Relaxed structures from a DFT study of an N dangling bond (backed by two Ga and one Al) near the interface of SiO2 on the polar faces of Al0.25Ga0.75N

They can include metastable forms and reference structures, such as a clean host or a free molecule. Learned potentials proposed many of the starting structures, and made any amorphous part.

A periodic cell (Al20Ga59H5N75O73Si33, charge -1), relaxed in r2SCAN:
265
Lattice="11.4786 0 0 -0.4415 11.4701 0 0.8757 -0.6175 24.9292" pbc="T T T"
N 8.497 7.177 0.496
N 2.304 8.823 0.462
N 4.621 11.058 0.6
N 9.405 4.158 0.69
N 3.294 5.704 0.716
N 0.164 6.431 0.72
N 5.425 7.928 0.699
N 6.244 4.89 0.757
N 1.871 0.414 0.871
N 10.383 1.129 0.944
N 7.231 1.902 0.881
N 10.755 9.557 0.851
N 7.784 10.324 0.854
N 4.138 2.692 0.968
N 1.025 3.375 0.991
Ga 10.305 7.698 1.234
Ga 4.091 9.292 1.224
Ga 3.731 0.851 1.311
Ga 11.205 4.643 1.331
Ga 8.04 5.399 1.257
Ga 1.923 7.009 1.273
Ga 7.223 8.513 1.314
Al 1.054 10.065 1.277
Ga 6.792 0.085 1.358
Ga 9.029 2.394 1.407
Ga 2.725 3.942 1.402
Al 5.01 6.16 1.379
Al 9.493 10.857 1.44
Al 0.607 1.699 1.478
Ga 5.907 3.165 1.508
N 10.275 7.724 3.22
N 4.109 9.222 3.232
N 1.105 9.972 3.204
N 6.776 0.085 3.312
N 3.726 0.848 3.295
N 11.147 4.709 3.322
N 8.03 5.45 3.252
N 5.009 6.219 3.285
N 1.976 7.006 3.269
N 7.161 8.482 3.266
N 9.441 10.788 3.318
N 0.619 1.601 3.365
N 8.977 2.403 3.36
N 5.916 3.201 3.424
N 2.838 3.999 3.387
Ga 1.95 0.316 3.883
Ga 10.325 1.116 3.937
Ga 4.121 2.655 3.944
Ga 1.033 3.431 3.878
Ga 9.392 4.212 3.929
Al 6.318 4.974 3.92
Al 3.266 5.739 3.912
Ga 0.162 6.478 3.876
Ga 8.519 7.219 3.891
Al 5.426 7.984 3.866
Al 2.383 8.752 3.882
Ga 10.785 9.5 3.86
Ga 7.663 10.27 3.916
Ga 4.572 11.019 3.917
Ga 7.215 1.872 3.968
N 1.946 0.332 5.839
N 6.326 4.973 5.824
N 3.237 5.761 5.825
N 5.418 8.025 5.785
N 2.407 8.737 5.819
N 10.777 9.512 5.818
N 10.314 1.108 5.881
N 7.192 1.836 5.912
N 4.12 2.643 5.897
N 0.996 3.442 5.859
N 9.436 4.212 5.887
N 0.189 6.456 5.866
N 8.525 7.245 5.854
N 7.624 10.306 5.882
N 4.603 11.004 5.893
Ga 2.775 3.954 6.435
Al 11.189 4.691 6.436
Al 1.929 6.982 6.424
Al 4.144 9.253 6.449
Ga 9.433 10.778 6.449
Al 6.767 0.085 6.483
Ga 3.704 0.837 6.478
Ga 0.621 1.629 6.452
Ga 8.981 2.397 6.458
Ga 5.899 3.185 6.486
Ga 8.081 5.462 6.517
Ga 5.012 6.245 6.502
Ga 10.307 7.741 6.456
Ga 7.178 8.504 6.495
Ga 1.059 10.028 6.454
N 11.186 4.665 8.334
N 1.933 6.96 8.335
N 6.764 0.105 8.386
N 3.676 0.882 8.443
N 0.652 1.577 8.412
N 8.978 2.383 8.384
N 5.869 3.227 8.45
N 2.813 3.916 8.387
N 10.278 7.769 8.411
N 4.182 9.229 8.371
N 1.069 10.09 8.428
N 9.441 10.764 8.393
N 8.037 5.444 8.478
N 5.065 6.245 8.506
N 7.136 8.479 8.469
Al 4.119 2.676 8.935
Ga 0.118 6.458 8.934
Ga 2.385 8.76 8.916
Al 1.956 0.368 9.037
Ga 10.315 1.103 8.966
Ga 7.21 1.908 9.023
Ga 1.035 3.389 9.026
Ga 9.421 4.165 9.015
Ga 3.278 5.678 9.024
Ga 7.66 10.28 9.001
Ga 4.565 11.04 9.024
Al 6.323 4.949 9.135
Ga 8.517 7.239 9.105
Ga 10.78 9.533 9.07
Al 5.425 8.006 9.152
N 4.088 2.725 10.779
N 10.304 1.119 10.878
N 9.437 4.103 10.933
N 0.154 6.487 10.865
N 2.364 8.687 10.858
N 7.694 10.289 10.925
N 1.988 0.386 10.996
N 7.258 1.913 10.979
N 0.996 3.307 10.98
N 3.207 5.718 11.02
N 4.535 11.02 11.022
N 6.318 4.93 11.102
N 8.538 7.243 11.052
N 10.828 9.575 11.076
Al 1.878 6.95 11.17
N 5.345 8.078 11.153
Ga 6.795 0.114 11.526
Ga 3.799 0.995 11.486
Ga 11.203 4.671 11.516
Ga 9.436 10.831 11.521
Al 0.552 1.54 11.559
Al 9.023 2.368 11.556
Ga 5.822 3.08 11.579
Ga 1.177 10.049 11.563
Ga 2.75 3.889 11.653
Ga 8.165 5.405 11.661
Ga 10.334 7.737 11.741
Ga 7.221 8.539 11.692
Al 3.945 9.334 11.662
Ga 4.976 6.212 11.8
O 5.085 1.985 13.039
O 2.685 9.748 13.114
O 11.717 0.959 13.181
H 2.798 3.779 13.173
O 6.949 -0.064 13.299
O 9.31 2.131 13.252
O 11.394 5.132 13.26
H 10.544 7.853 13.255
O 8.697 5.258 13.382
O 7.528 8.914 13.464
O 4.988 6.038 13.631
O 9.092 11.036 13.757
Si 10.299 1.081 13.961
Si 7.507 10.41 14.048
Si 10.089 5.237 14.187
Si 5.216 2.278 14.646
O 3.28 7.702 14.632
Si 3.011 9.285 14.686
O 6.392 3.422 14.773
O 4.399 10.055 14.92
Si 4.144 6.361 14.965
O 3.742 2.721 15.151
O 10.16 4.003 15.226
O 2.999 5.235 15.249
O 10.107 6.551 15.174
O 10.631 1.46 15.497
O 5.624 1.026 15.573
O 6.926 10.476 15.571
O 1.161 3.237 15.684
Si 2.695 3.75 15.826
O 1.892 9.553 15.823
O 7.76 5.595 15.894
Si 5.381 10.923 15.866
Si 11.073 2.954 16.012
Si 7.13 4.08 16.068
O 5.049 6.588 16.334
Si 8.957 6.672 16.287
O 8.647 8.271 16.517
O 8.142 3.012 16.741
O 10.927 9.667 16.652
O 5.93 4.275 17.147
Si 0.974 9.397 17.171
O 2.979 3.785 17.395
Si 9.478 9.399 17.355
O 4.89 10.571 17.356
O 10.63 3.064 17.579
O 8.616 10.751 17.631
Si 5.589 5.771 17.666
O 9.473 6.183 17.744
O 1.071 7.932 17.906
Si 9.074 2.972 18.08
O 1.45 10.535 18.244
O 6.921 6.289 18.486
O 4.386 5.643 18.726
Si 3.13 4.611 18.754
Si 5.372 -0.453 18.914
O 8.885 1.594 18.878
Si 8.432 5.79 18.926
O 9.875 8.914 18.852
Si 8.476 0.043 18.965
O 1.823 5.541 18.967
O 4.488 0.897 19.111
O 8.581 4.175 19.064
O 6.901 -0.062 19.168
Si 1.378 7.067 19.276
Si 1.693 -0.371 19.772
O 3.398 3.436 19.815
O 4.449 9.73 19.794
O 2.106 1.18 19.964
O 2.607 7.817 20.003
Si 3.589 1.856 20.089
Si 9.959 9.845 20.191
O 11.191 10.878 20.167
O 8.903 6.513 20.283
O 11.571 6.891 20.263
O 8.659 10.784 20.271
Si 3.272 9.103 20.73
O 2.146 10.262 20.82
Si 10.188 7.129 21.066
O 10.058 8.725 21.327
O 4.354 1.887 21.502
O 5.793 -0.265 22.087
O 3.647 8.638 22.239
Si 5.252 1.151 22.606
O 10.094 6.464 22.562
O 5.368 4.187 23.23
O 6.158 8.638 23.168
O 11.453 4.314 23.259
O 2.782 4.745 23.27
O 1.554 7.303 23.262
O 1.554 0.805 23.395
O 6.457 1.926 23.369
O 10.217 1.917 23.388
O 8.781 4.091 23.384
O 7.41 6.262 23.404
O 4.696 6.608 23.546
Ga 6.016 10.374 23.543
O 8.202 -0.561 23.576
O 8.748 8.339 23.574
Si 2.709 8.36 23.565
O 10.34 10.366 23.631
O 4.142 0.644 23.743
Ga 7.026 3.705 23.742
Ga 1.214 5.539 23.703
Si 8.963 6.753 23.689
O 2.042 9.848 23.694
Si 10.22 3.463 23.805
Si 4.212 5.07 23.845
Ga 11.319 0.611 23.9
Si 6.159 7.237 23.851
Si 2.717 -0.052 24.038
Si 8.873 9.868 24.012
H 8.07 1.256 24.784
H 11.575 9.032 24.759
H 5.091 2.116 24.883

A periodic cell (Al20Ga59H5N75O73Si33, net moment 1 μB), relaxed in r2SCAN:
265
Lattice="11.4786 0 0 -0.4415 11.4701 0 0.8757 -0.6175 24.9292" pbc="T T T"
N 2.295 8.835 0.445
N 8.494 7.172 0.489
N 4.626 11.057 0.588
N 9.396 4.15 0.682
N 6.238 4.889 0.746
N 3.295 5.713 0.716
N 0.158 6.445 0.702
N 5.421 7.929 0.687
N 10.754 9.562 0.848
N 7.785 10.319 0.842
N 1.888 0.401 0.878
N 10.365 1.12 0.938
N 7.226 1.898 0.87
N 4.139 2.687 0.95
N 1.025 3.391 1.052
Ga 10.291 7.711 1.232
Ga 4.093 9.295 1.216
Ga 3.749 0.84 1.317
Ga 11.135 4.709 1.329
Ga 8.027 5.403 1.252
Ga 1.919 7.025 1.265
Ga 7.219 8.511 1.307
Al 1.054 10.055 1.29
Ga 6.794 0.078 1.352
Ga 9.013 2.387 1.412
Ga 2.807 3.973 1.42
Al 5.02 6.171 1.375
Al 9.481 10.845 1.444
Al 0.586 1.618 1.466
Ga 5.914 3.165 1.501
N 8.035 5.447 3.243
N 10.276 7.719 3.213
N 4.108 9.223 3.222
N 1.104 9.976 3.206
N 6.778 0.084 3.304
N 3.731 0.85 3.29
N 0.625 1.625 3.337
N 11.166 4.691 3.29
N 5.009 6.217 3.278
N 1.975 7.01 3.255
N 7.161 8.481 3.258
N 9.444 10.788 3.317
N 8.976 2.402 3.355
N 5.913 3.203 3.414
N 2.82 3.994 3.367
Ga 1.957 0.319 3.886
Ga 10.32 1.117 3.939
Ga 1.034 3.429 3.936
Ga 9.389 4.207 3.929
Al 6.321 4.974 3.922
Al 3.266 5.748 3.91
Ga 0.167 6.483 3.876
Ga 8.517 7.22 3.894
Al 5.427 7.986 3.867
Al 2.386 8.756 3.885
Ga 10.784 9.498 3.869
Ga 7.662 10.269 3.921
Ga 4.577 11.016 3.921
Ga 7.211 1.869 3.971
Ga 4.128 2.648 3.95
N 1.944 0.337 5.83
N 6.329 4.973 5.819
N 3.236 5.756 5.813
N 8.527 7.245 5.849
N 5.418 8.026 5.781
N 2.409 8.737 5.813
N 10.779 9.511 5.817
N 10.321 1.11 5.872
N 7.194 1.837 5.907
N 4.119 2.647 5.89
N 0.998 3.443 5.873
N 9.445 4.213 5.876
N 0.19 6.45 5.851
N 7.626 10.307 5.879
N 4.603 11.006 5.889
Al 1.931 6.982 6.425
Al 6.769 0.086 6.489
Ga 3.705 0.839 6.484
Ga 0.621 1.622 6.474
Ga 8.984 2.397 6.462
Ga 5.902 3.186 6.492
Ga 2.783 3.958 6.456
Al 11.188 4.695 6.453
Ga 8.083 5.463 6.52
Ga 5.015 6.246 6.506
Ga 10.308 7.741 6.463
Ga 7.179 8.505 6.5
Al 4.145 9.253 6.456
Ga 1.061 10.028 6.461
Ga 9.435 10.777 6.455
N 11.189 4.667 8.339
N 1.935 6.961 8.327
N 6.766 0.106 8.386
N 3.678 0.885 8.439
N 0.656 1.576 8.419
N 8.983 2.384 8.381
N 5.871 3.227 8.447
N 2.816 3.918 8.393
N 10.283 7.77 8.411
N 4.184 9.231 8.371
N 1.073 10.093 8.428
N 9.445 10.766 8.392
N 8.041 5.444 8.474
N 5.066 6.246 8.503
N 7.139 8.48 8.467
Al 4.122 2.676 8.945
Ga 0.124 6.462 8.947
Ga 2.386 8.758 8.925
Ga 10.316 1.102 8.978
Ga 7.213 1.908 9.029
Ga 1.037 3.39 9.04
Ga 9.423 4.165 9.023
Ga 3.279 5.684 9.036
Ga 7.664 10.281 9.008
Ga 4.566 11.042 9.033
Al 1.963 0.369 9.053
Al 6.326 4.95 9.138
Ga 8.521 7.24 9.11
Ga 10.785 9.536 9.081
Al 5.428 8.007 9.156
N 4.092 2.727 10.783
N 10.307 1.119 10.884
N 9.44 4.103 10.935
N 0.16 6.488 10.871
N 2.367 8.685 10.863
N 7.7 10.29 10.927
N 1.997 0.389 11.004
N 7.261 1.915 10.981
N 0.999 3.308 10.986
N 3.209 5.721 11.024
N 4.539 11.023 11.023
N 6.322 4.931 11.1
N 8.543 7.243 11.052
N 10.835 9.578 11.082
Al 1.881 6.952 11.196
N 5.349 8.078 11.151
Ga 6.8 0.112 11.529
Ga 3.81 1.002 11.514
Ga 11.205 4.671 11.525
Ga 9.44 10.831 11.542
Al 0.556 1.539 11.568
Al 9.027 2.368 11.563
Ga 5.825 3.081 11.584
Ga 1.185 10.052 11.584
Ga 2.754 3.89 11.66
Ga 8.168 5.407 11.666
Ga 10.338 7.739 11.749
Ga 7.225 8.539 11.694
Al 3.95 9.336 11.664
Ga 4.981 6.213 11.804
O 5.074 1.972 13.036
O 2.677 9.759 13.112
O 11.719 0.952 13.186
H 2.803 3.78 13.178
O 6.951 -0.065 13.3
O 9.314 2.129 13.256
O 11.399 5.137 13.264
H 10.545 7.854 13.262
O 8.702 5.256 13.381
O 7.53 8.912 13.464
O 4.992 6.028 13.631
O 9.094 11.033 13.748
Si 10.302 1.079 13.966
Si 7.508 10.407 14.05
Si 10.093 5.235 14.191
Si 5.211 2.271 14.646
O 3.275 7.697 14.603
Si 3.01 9.281 14.681
O 6.39 3.411 14.764
O 4.404 10.041 14.91
Si 4.141 6.359 14.96
O 3.738 2.719 15.148
O 10.159 3.998 15.225
O 2.997 5.234 15.248
O 10.107 6.55 15.176
O 10.631 1.455 15.502
O 5.616 1.017 15.569
O 6.927 10.474 15.571
O 1.158 3.235 15.684
Si 2.692 3.749 15.825
O 1.898 9.546 15.825
O 7.758 5.592 15.888
Si 5.379 10.915 15.861
Si 11.072 2.952 16.015
Si 7.125 4.077 16.06
O 5.043 6.597 16.328
Si 8.954 6.669 16.286
O 8.645 8.268 16.517
O 10.929 9.658 16.647
O 8.135 3.011 16.739
O 5.92 4.279 17.132
Si 0.975 9.393 17.168
O 2.975 3.781 17.395
Si 9.48 9.394 17.35
O 4.882 10.564 17.35
O 10.625 3.064 17.581
O 8.622 10.748 17.628
Si 5.586 5.775 17.656
O 9.47 6.18 17.744
O 1.078 7.933 17.912
Si 9.068 2.97 18.077
O 1.444 10.535 18.242
O 6.917 6.288 18.482
Si 3.132 4.612 18.749
O 4.385 5.646 18.719
O 9.882 8.911 18.849
Si 5.372 -0.457 18.904
O 8.88 1.592 18.878
Si 8.426 5.785 18.921
Si 8.476 0.04 18.959
O 1.826 5.539 18.975
O 4.488 0.893 19.111
O 8.573 4.171 19.065
O 6.902 -0.07 19.161
Si 1.381 7.065 19.277
Si 1.689 -0.368 19.764
O 3.404 3.438 19.815
O 4.45 9.729 19.792
O 2.102 1.183 19.964
O 2.602 7.816 20.022
Si 3.588 1.857 20.078
Si 9.958 9.842 20.186
O 11.193 10.875 20.181
O 8.897 6.505 20.284
O 11.572 6.886 20.266
O 8.659 10.782 20.268
Si 3.27 9.111 20.723
O 2.149 10.274 20.819
Si 10.184 7.126 21.054
O 10.05 8.72 21.325
O 4.342 1.886 21.502
O 5.8 -0.262 22.076
O 3.642 8.664 22.247
Si 5.254 1.15 22.591
O 10.102 6.456 22.559
O 5.351 4.174 23.231
O 1.544 7.32 23.246
O 6.159 8.636 23.157
O 11.469 4.288 23.281
O 2.758 4.719 23.324
O 6.452 1.926 23.37
O 10.2 1.911 23.379
O 8.778 4.095 23.377
O 7.405 6.253 23.397
O 4.691 6.604 23.536
Ga 6.025 10.373 23.523
O 8.211 -0.562 23.568
O 1.559 0.909 23.556
O 8.745 8.33 23.569
Si 2.688 8.388 23.55
O 10.348 10.354 23.614
O 4.145 0.636 23.737
Ga 7.02 3.707 23.724
Ga 1.194 5.568 23.674
Si 8.962 6.743 23.676
O 1.997 9.874 23.671
Si 10.209 3.456 23.791
Si 4.207 5.072 23.839
Si 6.156 7.235 23.837
Ga 11.289 0.598 23.888
Si 2.725 -0.049 24.05
Si 8.875 9.858 23.997
H 8.067 1.252 24.773
H 11.577 9.041 24.756
H 5.109 2.108 24.865

A periodic cell (Al20Ga59H5N75O73Si33, charge +1), relaxed in r2SCAN:
265
Lattice="11.4786 0 0 -0.4415 11.4701 0 0.8757 -0.6175 24.9292" pbc="T T T"
N 2.295 8.833 0.45
N 8.493 7.171 0.489
N 4.626 11.057 0.592
N 9.396 4.149 0.692
N 6.237 4.889 0.749
N 3.29 5.709 0.726
N 0.156 6.441 0.711
N 5.42 7.927 0.69
N 7.784 10.317 0.847
N 1.887 0.403 0.884
N 10.365 1.118 0.946
N 7.223 1.897 0.873
N 10.754 9.558 0.853
N 4.132 2.69 0.955
N 1.019 3.39 1.079
Ga 10.288 7.708 1.232
Ga 4.093 9.293 1.216
Ga 3.75 0.84 1.314
Ga 11.15 4.691 1.317
Ga 8.026 5.405 1.251
Ga 1.919 7.026 1.266
Ga 7.218 8.508 1.306
Al 1.053 10.055 1.289
Ga 6.794 0.076 1.352
Ga 9.011 2.385 1.408
Ga 2.781 3.966 1.42
Al 5.017 6.17 1.378
Al 9.481 10.841 1.445
Al 0.59 1.633 1.46
Ga 5.909 3.166 1.5
N 8.035 5.447 3.246
N 10.277 7.72 3.216
N 4.11 9.223 3.224
N 1.104 9.977 3.208
N 6.779 0.083 3.306
N 3.731 0.85 3.293
N 11.17 4.692 3.311
N 5.01 6.218 3.28
N 1.976 7.011 3.259
N 7.163 8.48 3.259
N 9.444 10.788 3.32
N 0.622 1.626 3.353
N 8.976 2.4 3.358
N 5.915 3.202 3.415
N 2.824 3.993 3.384
Ga 1.962 0.313 3.882
Ga 10.315 1.112 3.937
Ga 4.133 2.645 3.95
Ga 1.04 3.428 3.937
Ga 9.381 4.205 3.921
Al 6.319 4.975 3.921
Al 3.27 5.753 3.91
Ga 0.17 6.493 3.874
Ga 8.518 7.221 3.894
Al 5.428 7.987 3.867
Al 2.389 8.758 3.886
Ga 10.786 9.499 3.868
Ga 7.661 10.266 3.92
Ga 4.579 11.014 3.921
Ga 7.209 1.867 3.969
N 1.943 0.341 5.833
N 6.332 4.974 5.819
N 3.239 5.757 5.816
N 5.421 8.028 5.782
N 2.411 8.74 5.815
N 10.782 9.512 5.819
N 10.326 1.111 5.877
N 7.199 1.838 5.908
N 4.122 2.649 5.892
N 1.002 3.444 5.88
N 9.45 4.214 5.876
N 0.192 6.453 5.854
N 8.53 7.247 5.852
N 7.63 10.308 5.881
N 4.606 11.008 5.889
Al 1.936 6.987 6.424
Al 6.771 0.086 6.489
Ga 3.709 0.839 6.483
Ga 0.625 1.624 6.478
Ga 8.986 2.396 6.458
Ga 5.906 3.189 6.491
Ga 2.789 3.961 6.457
Al 11.194 4.699 6.451
Ga 8.083 5.468 6.516
Ga 5.018 6.25 6.506
Ga 10.309 7.745 6.463
Ga 7.18 8.506 6.5
Al 4.148 9.256 6.457
Ga 1.063 10.028 6.463
Ga 9.437 10.774 6.454
N 11.193 4.67 8.342
N 1.938 6.963 8.327
N 6.771 0.107 8.386
N 3.682 0.888 8.439
N 0.66 1.58 8.424
N 8.989 2.387 8.382
N 5.875 3.227 8.446
N 2.819 3.92 8.395
N 10.288 7.774 8.415
N 4.187 9.233 8.373
N 1.077 10.096 8.431
N 9.451 10.768 8.394
N 8.046 5.445 8.472
N 5.069 6.248 8.502
N 7.143 8.482 8.469
Al 4.126 2.677 8.944
Ga 0.131 6.467 8.945
Ga 2.391 8.762 8.93
Ga 10.321 1.102 8.982
Ga 7.214 1.908 9.029
Ga 1.043 3.393 9.039
Ga 9.426 4.17 9.02
Ga 3.283 5.687 9.036
Ga 7.668 10.283 9.011
Ga 4.57 11.043 9.036
Al 1.97 0.37 9.061
Al 6.327 4.951 9.136
Ga 8.524 7.243 9.104
Ga 10.791 9.54 9.087
Al 5.43 8.01 9.158
N 4.095 2.73 10.782
N 10.311 1.119 10.885
N 9.443 4.104 10.932
N 0.164 6.492 10.872
N 2.372 8.687 10.866
N 7.707 10.291 10.928
N 2.005 0.393 11.008
N 7.265 1.917 10.979
N 1.002 3.311 10.987
N 3.211 5.721 11.023
N 4.543 11.025 11.024
N 6.324 4.932 11.096
N 8.546 7.245 11.051
N 10.842 9.58 11.096
Al 1.887 6.956 11.205
N 5.353 8.08 11.151
Ga 6.804 0.113 11.529
Ga 3.819 1.006 11.532
Ga 11.208 4.673 11.524
Al 0.563 1.538 11.571
Al 9.03 2.368 11.565
Ga 5.83 3.082 11.586
Ga 2.761 3.893 11.649
Ga 1.199 10.057 11.607
Ga 9.442 10.833 11.564
Ga 8.163 5.406 11.661
Ga 10.339 7.739 11.732
Ga 7.224 8.543 11.695
Al 3.955 9.339 11.667
Ga 4.985 6.216 11.807
O 5.068 1.963 13.029
O 2.665 9.774 13.11
O 11.723 0.944 13.184
H 2.797 3.773 13.173
O 6.957 -0.062 13.298
O 9.325 2.134 13.255
O 11.397 5.148 13.259
H 10.53 7.844 13.26
O 8.704 5.232 13.371
O 7.539 8.914 13.461
O 4.996 6.02 13.627
O 9.097 11.035 13.741
Si 10.308 1.081 13.97
Si 7.508 10.408 14.053
Si 10.094 5.231 14.192
Si 5.205 2.267 14.643
O 3.272 7.695 14.566
Si 3.006 9.279 14.678
O 6.388 3.404 14.752
O 4.404 10.033 14.898
Si 4.135 6.36 14.95
O 3.732 2.723 15.133
O 10.166 4.003 15.227
O 2.99 5.234 15.231
O 10.094 6.559 15.155
O 10.634 1.457 15.504
O 5.605 1.01 15.563
O 6.921 10.474 15.57
O 1.158 3.236 15.685
Si 2.691 3.752 15.822
O 1.901 9.534 15.826
O 7.753 5.595 15.864
Si 5.37 10.909 15.859
Si 11.074 2.952 16.023
Si 7.12 4.08 16.048
O 5.029 6.605 16.32
Si 8.943 6.675 16.276
O 8.642 8.273 16.506
O 10.932 9.652 16.642
O 8.133 3.019 16.729
O 5.912 4.287 17.113
Si 0.976 9.386 17.17
Si 9.482 9.395 17.346
O 4.867 10.556 17.345
O 2.983 3.788 17.388
O 10.619 3.065 17.584
Si 5.579 5.781 17.647
O 8.627 10.751 17.62
O 9.463 6.178 17.728
O 1.078 7.925 17.911
Si 9.058 2.972 18.074
O 1.445 10.527 18.244
O 6.915 6.293 18.464
Si 3.134 4.613 18.748
O 4.385 5.649 18.717
O 9.879 8.909 18.845
Si 5.367 -0.463 18.899
Si 8.473 0.039 18.95
O 8.866 1.593 18.869
Si 8.421 5.787 18.911
O 1.825 5.535 18.979
O 6.899 -0.083 19.147
O 4.489 0.891 19.11
O 8.564 4.174 19.059
Si 1.379 7.06 19.278
Si 1.686 -0.371 19.764
O 3.407 3.436 19.809
O 4.447 9.729 19.796
O 2.098 1.181 19.96
O 2.597 7.812 20.027
Si 3.584 1.854 20.071
Si 9.952 9.842 20.182
O 11.19 10.871 20.181
O 8.893 6.507 20.274
O 11.569 6.885 20.267
O 8.655 10.785 20.262
Si 3.264 9.109 20.722
O 2.145 10.275 20.824
Si 10.178 7.127 21.047
O 10.041 8.72 21.323
O 4.33 1.88 21.503
O 5.818 -0.252 22.074
O 3.637 8.666 22.252
Si 5.246 1.152 22.587
O 10.096 6.455 22.554
O 5.344 4.161 23.239
O 6.149 8.634 23.162
O 11.467 4.286 23.285
O 2.754 4.71 23.334
O 1.541 7.314 23.257
O 6.442 1.93 23.374
O 10.193 1.906 23.396
O 8.779 4.096 23.385
O 7.401 6.248 23.4
O 4.69 6.594 23.541
Ga 6.026 10.371 23.524
O 8.211 -0.562 23.575
O 1.559 0.908 23.559
O 8.737 8.328 23.572
Si 2.686 8.386 23.553
O 10.35 10.35 23.628
O 4.149 0.62 23.736
Ga 7.022 3.717 23.726
Ga 1.19 5.564 23.674
Si 8.96 6.741 23.672
O 1.989 9.869 23.684
Si 10.209 3.455 23.796
Si 4.204 5.066 23.849
Si 6.153 7.231 23.839
Ga 11.289 0.595 23.889
Si 8.873 9.855 24.001
Si 2.725 -0.053 24.054
H 8.068 1.251 24.777
H 11.576 9.037 24.761
H 5.094 2.116 24.869
